Relaxed structures from a DFT study of cyclo[C(CH3)(O)CHCHCHCH] adsorbed on Ru(0001)

They can include metastable forms and reference structures, such as a clean host or a free molecule. Learned potentials proposed many of the starting structures, and made any amorphous part.

A slab (C6H7ORu64), relaxed in rev-vdW-DF2 with the first 32 atoms held:
78
Lattice="10.8425 0 0 -5.4212 9.3898 0 0 0 25" pbc="T T F"
Ru 0 1.565 6
Ru 2.711 1.565 6
Ru 5.421 1.565 6
Ru 8.132 1.565 6
Ru -1.355 3.912 6
Ru 1.355 3.912 6
Ru 4.066 3.912 6
Ru 6.777 3.912 6
Ru -2.711 6.26 6
Ru 0 6.26 6
Ru 2.711 6.26 6
Ru 5.421 6.26 6
Ru -4.066 8.607 6
Ru -1.355 8.607 6
Ru 1.355 8.607 6
Ru 4.066 8.607 6
Ru 1.355 0.783 8.138
Ru 4.066 0.783 8.138
Ru 6.777 0.783 8.138
Ru 9.487 0.783 8.138
Ru 0 3.13 8.138
Ru 2.711 3.13 8.138
Ru 5.421 3.13 8.138
Ru 8.132 3.13 8.138
Ru -1.355 5.477 8.138
Ru 1.355 5.477 8.138
Ru 4.066 5.477 8.138
Ru 6.777 5.477 8.138
Ru -2.711 7.825 8.138
Ru 0 7.825 8.138
Ru 2.711 7.825 8.138
Ru 5.421 7.825 8.138
Ru 0 1.552 10.237
Ru 8.144 1.554 10.238
Ru 2.712 1.569 10.261
Ru 5.431 1.569 10.26
Ru -1.35 3.914 10.282
Ru 1.355 3.909 10.277
Ru 4.071 3.908 10.28
Ru 6.787 3.909 10.275
Ru -2.704 6.259 10.258
Ru 0.005 6.26 10.261
Ru 2.718 6.261 10.28
Ru 5.428 6.26 10.28
Ru -4.055 8.605 10.27
Ru -1.349 8.607 10.259
Ru 1.357 8.606 10.271
Ru 4.071 8.606 10.275
Ru 1.389 0.78 12.31
Ru 4.067 0.796 12.328
Ru 6.756 0.78 12.314
Ru 9.49 0.806 12.336
Ru 2.739 3.12 12.33
Ru 5.394 3.121 12.329
Ru -1.347 5.512 12.343
Ru 1.386 5.506 12.327
Ru 4.071 5.48 12.333
Ru 6.751 5.501 12.326
Ru 2.714 7.826 12.326
Ru 5.427 7.825 12.326
Ru -2.729 7.856 12.318
Ru 0.023 7.859 12.318
Ru 0.016 3.134 12.427
Ru 8.115 3.147 12.432
O -1.307 5.583 14.3
C -0.677 2.057 14.409
C 8.687 2.105 14.419
C -0.174 3.406 14.55
C 8.275 3.48 14.556
H -0.121 1.182 14.758
H 8.084 1.26 14.764
C -1.344 4.326 14.947
H 0.79 3.578 15.039
H 7.319 3.724 15.029
C -1.332 4.595 16.456
H -0.42 5.147 16.726
H -2.205 5.204 16.731
H -1.36 3.652 17.023

A slab (C6H7ORu64), relaxed in rev-vdW-DF2 with the first 32 atoms held:
78
Lattice="10.8425 0 0 -5.4212 9.3898 0 0 0 25" pbc="T T F"
Ru 0 1.565 6
Ru 2.711 1.565 6
Ru 5.421 1.565 6
Ru 8.132 1.565 6
Ru -1.355 3.912 6
Ru 1.355 3.912 6
Ru 4.066 3.912 6
Ru 6.777 3.912 6
Ru -2.711 6.26 6
Ru 0 6.26 6
Ru 2.711 6.26 6
Ru 5.421 6.26 6
Ru -4.066 8.607 6
Ru -1.355 8.607 6
Ru 1.355 8.607 6
Ru 4.066 8.607 6
Ru 1.355 0.783 8.138
Ru 4.066 0.783 8.138
Ru 6.777 0.783 8.138
Ru 9.487 0.783 8.138
Ru 0 3.13 8.138
Ru 2.711 3.13 8.138
Ru 5.421 3.13 8.138
Ru 8.132 3.13 8.138
Ru -1.355 5.477 8.138
Ru 1.355 5.477 8.138
Ru 4.066 5.477 8.138
Ru 6.777 5.477 8.138
Ru -2.711 7.825 8.138
Ru 0 7.825 8.138
Ru 2.711 7.825 8.138
Ru 5.421 7.825 8.138
Ru 2.72 6.258 10.245
Ru 0.016 1.561 10.269
Ru 2.714 1.561 10.256
Ru 5.438 1.566 10.267
Ru 8.137 1.563 10.265
Ru -1.348 3.9 10.273
Ru 1.372 3.896 10.256
Ru 4.07 3.91 10.265
Ru 6.793 3.913 10.264
Ru -2.701 6.255 10.276
Ru 0.006 6.255 10.257
Ru 5.432 6.253 10.27
Ru -4.061 8.6 10.272
Ru -1.348 8.605 10.29
Ru 1.365 8.601 10.273
Ru 4.072 8.6 10.266
Ru 1.329 0.746 12.329
Ru 4.071 0.762 12.323
Ru 6.804 0.756 12.327
Ru 9.492 0.782 12.329
Ru -0.011 3.108 12.322
Ru 5.432 3.111 12.345
Ru 8.117 3.125 12.327
Ru -1.364 5.465 12.323
Ru 1.354 5.473 12.343
Ru 6.813 5.486 12.327
Ru -2.708 7.804 12.331
Ru 0 7.826 12.322
Ru 5.449 7.85 12.323
Ru 2.717 7.853 12.336
Ru 4.103 5.513 12.404
Ru 2.704 3.084 12.469
O 4.17 2.706 13.96
C 1.746 5.251 14.439
C 3.001 6.011 14.433
C 2.125 3.825 14.478
C 4.132 5.129 14.538
H 3.038 7.07 14.72
C 3.609 3.731 14.866
H 1.442 3.122 14.972
H 5.063 5.463 15.004
H 0.878 5.63 14.988
C 3.894 3.288 16.289
H 3.461 2.295 16.471
H 4.981 3.238 16.456
H 3.459 4.004 17.003

A slab (C6H7ORu64), relaxed in rev-vdW-DF2 with the first 32 atoms held:
78
Lattice="10.8425 0 0 -5.4212 9.3898 0 0 0 25" pbc="T T F"
Ru 0 1.565 6
Ru 2.711 1.565 6
Ru 5.421 1.565 6
Ru 8.132 1.565 6
Ru -1.355 3.912 6
Ru 1.355 3.912 6
Ru 4.066 3.912 6
Ru 6.777 3.912 6
Ru -2.711 6.26 6
Ru 0 6.26 6
Ru 2.711 6.26 6
Ru 5.421 6.26 6
Ru -4.066 8.607 6
Ru -1.355 8.607 6
Ru 1.355 8.607 6
Ru 4.066 8.607 6
Ru 1.355 0.783 8.138
Ru 4.066 0.783 8.138
Ru 6.777 0.783 8.138
Ru 9.487 0.783 8.138
Ru 0 3.13 8.138
Ru 2.711 3.13 8.138
Ru 5.421 3.13 8.138
Ru 8.132 3.13 8.138
Ru -1.355 5.477 8.138
Ru 1.355 5.477 8.138
Ru 4.066 5.477 8.138
Ru 6.777 5.477 8.138
Ru -2.711 7.825 8.138
Ru 0 7.825 8.138
Ru 2.711 7.825 8.138
Ru 5.421 7.825 8.138
Ru -1.337 8.614 10.239
Ru 4.062 8.613 10.249
Ru 0.009 1.561 10.254
Ru 2.708 1.554 10.277
Ru 5.433 1.568 10.279
Ru 8.139 1.565 10.282
Ru -1.348 3.909 10.275
Ru 1.36 3.904 10.266
Ru 4.072 3.907 10.276
Ru 6.783 3.906 10.263
Ru 5.432 6.249 10.274
Ru -2.708 6.256 10.273
Ru 0.002 6.253 10.273
Ru 2.722 6.255 10.271
Ru -4.065 8.617 10.254
Ru 1.362 8.594 10.273
Ru 4.104 0.804 12.319
Ru 6.787 0.768 12.329
Ru 9.46 0.805 12.327
Ru 0.01 3.131 12.334
Ru 2.705 3.135 12.334
Ru 5.418 3.107 12.329
Ru 8.145 3.106 12.324
Ru -1.319 5.464 12.33
Ru 1.36 5.469 12.335
Ru 4.043 5.453 12.325
Ru -2.693 7.831 12.344
Ru 0.02 7.825 12.322
Ru 2.678 7.826 12.324
Ru 1.394 0.77 12.401
Ru 6.792 5.491 12.371
Ru 5.391 7.813 12.367
O 6.892 5.613 14.322
C -5.096 9.032 14.429
C -3.654 9.256 14.438
C 5.472 7.616 14.499
C -2.999 7.923 14.453
H 10.448 0.407 14.738
C 6.769 6.896 14.906
H 4.533 7.27 14.947
H 2.203 0.727 14.955
H -2.043 7.854 14.987
C 6.824 6.695 16.427
H 6.001 6.04 16.749
H -3.065 6.222 16.702
H -4.103 7.66 16.95

A slab (C6H7ORu64), relaxed in rev-vdW-DF2 with the first 32 atoms held:
78
Lattice="10.8425 0 0 -5.4212 9.3898 0 0 0 25" pbc="T T F"
Ru 0 1.565 6
Ru 2.711 1.565 6
Ru 5.421 1.565 6
Ru 8.132 1.565 6
Ru -1.355 3.912 6
Ru 1.355 3.912 6
Ru 4.066 3.912 6
Ru 6.777 3.912 6
Ru -2.711 6.26 6
Ru 0 6.26 6
Ru 2.711 6.26 6
Ru 5.421 6.26 6
Ru -4.066 8.607 6
Ru -1.355 8.607 6
Ru 1.355 8.607 6
Ru 4.066 8.607 6
Ru 1.355 0.783 8.138
Ru 4.066 0.783 8.138
Ru 6.777 0.783 8.138
Ru 9.487 0.783 8.138
Ru 0 3.13 8.138
Ru 2.711 3.13 8.138
Ru 5.421 3.13 8.138
Ru 8.132 3.13 8.138
Ru -1.355 5.477 8.138
Ru 1.355 5.477 8.138
Ru 4.066 5.477 8.138
Ru 6.777 5.477 8.138
Ru -2.711 7.825 8.138
Ru 0 7.825 8.138
Ru 2.711 7.825 8.138
Ru 5.421 7.825 8.138
Ru -4.06 8.6 10.245
Ru 0.007 1.562 10.257
Ru 2.733 1.558 10.256
Ru 5.426 1.564 10.256
Ru 8.138 1.56 10.29
Ru -1.346 3.906 10.276
Ru 1.37 3.912 10.273
Ru 4.077 3.9 10.269
Ru 6.785 3.911 10.272
Ru 0.008 6.245 10.264
Ru -2.7 6.253 10.27
Ru 2.715 6.257 10.265
Ru 5.431 6.258 10.267
Ru -1.351 8.605 10.265
Ru 1.363 8.592 10.268
Ru 4.077 8.602 10.273
Ru 1.359 0.786 12.343
Ru 6.797 0.788 12.322
Ru 9.487 0.782 12.322
Ru 0.006 3.144 12.323
Ru 2.724 3.149 12.322
Ru 8.151 3.138 12.331
Ru 5.44 3.171 12.329
Ru -1.345 5.441 12.327
Ru 6.769 5.44 12.323
Ru 1.352 5.493 12.327
Ru 4.069 5.473 12.329
Ru 0.022 7.825 12.346
Ru 2.747 7.815 12.327
Ru 5.4 7.805 12.336
Ru -2.723 7.774 12.403
Ru 4.103 0.811 12.469
O -0.261 9.12 13.96
C 1.745 0.554 14.44
C -3.707 8.477 14.433
C 3.169 0.939 14.48
C -2.377 7.939 14.537
H 6.237 7.915 14.72
C -1.428 9.09 14.866
H 0.982 1.115 14.988
H 3.436 1.881 14.973
H -2.2 6.965 15.002
C -0.903 9.062 16.289
H 5.163 0.543 16.473
H -0.317 8.145 16.454
H -1.741 9.081 17.002

A slab (C6H7ORu64), relaxed in rev-vdW-DF2 with the first 32 atoms held:
78
Lattice="10.8425 0 0 -5.4212 9.3898 0 0 0 25" pbc="T T F"
Ru 0 1.565 6
Ru 2.711 1.565 6
Ru 5.421 1.565 6
Ru 8.132 1.565 6
Ru -1.355 3.912 6
Ru 1.355 3.912 6
Ru 4.066 3.912 6
Ru 6.777 3.912 6
Ru -2.711 6.26 6
Ru 0 6.26 6
Ru 2.711 6.26 6
Ru 5.421 6.26 6
Ru -4.066 8.607 6
Ru -1.355 8.607 6
Ru 1.355 8.607 6
Ru 4.066 8.607 6
Ru 1.355 0.783 8.138
Ru 4.066 0.783 8.138
Ru 6.777 0.783 8.138
Ru 9.487 0.783 8.138
Ru 0 3.13 8.138
Ru 2.711 3.13 8.138
Ru 5.421 3.13 8.138
Ru 8.132 3.13 8.138
Ru -1.355 5.477 8.138
Ru 1.355 5.477 8.138
Ru 4.066 5.477 8.138
Ru 6.777 5.477 8.138
Ru -2.711 7.825 8.138
Ru 0 7.825 8.138
Ru 2.711 7.825 8.138
Ru 5.421 7.825 8.138
Ru -1.336 8.619 10.249
Ru 4.057 8.624 10.234
Ru 0.01 1.551 10.261
Ru 2.716 1.559 10.275
Ru 5.433 1.565 10.284
Ru 8.136 1.568 10.27
Ru -1.346 3.903 10.281
Ru 1.37 3.899 10.26
Ru 4.074 3.909 10.283
Ru 6.783 3.918 10.294
Ru -2.699 6.254 10.255
Ru 0.006 6.253 10.265
Ru 2.724 6.253 10.262
Ru 5.427 6.252 10.283
Ru -4.058 8.607 10.265
Ru 1.361 8.595 10.265
Ru 4.102 0.796 12.322
Ru 6.777 0.768 12.326
Ru 0.014 3.13 12.322
Ru 5.426 3.124 12.34
Ru 8.149 3.112 12.332
Ru 2.719 3.151 12.338
Ru -1.316 5.434 12.316
Ru 4.046 5.444 12.332
Ru 1.368 5.469 12.327
Ru -2.693 7.765 12.302
Ru 0.029 7.83 12.316
Ru 2.67 7.8 12.308
Ru 9.477 0.794 12.353
Ru 6.817 5.524 12.389
Ru 5.358 7.822 12.351
Ru 1.417 0.742 12.472
O -3.15 6.897 14.083
C 4.982 9.201 14.401
C 0.696 0.729 14.533
C 5.457 7.836 14.49
C -3.523 9.339 14.545
H 9.38 0.097 14.688
H 0.584 1.735 14.94
C -3.901 7.869 14.853
H 2.824 0.34 14.976
H 4.833 7.064 14.95
C -3.654 7.551 16.327
H 6.869 6.519 16.537
H -2.582 7.64 16.556
H -4.218 8.239 16.974
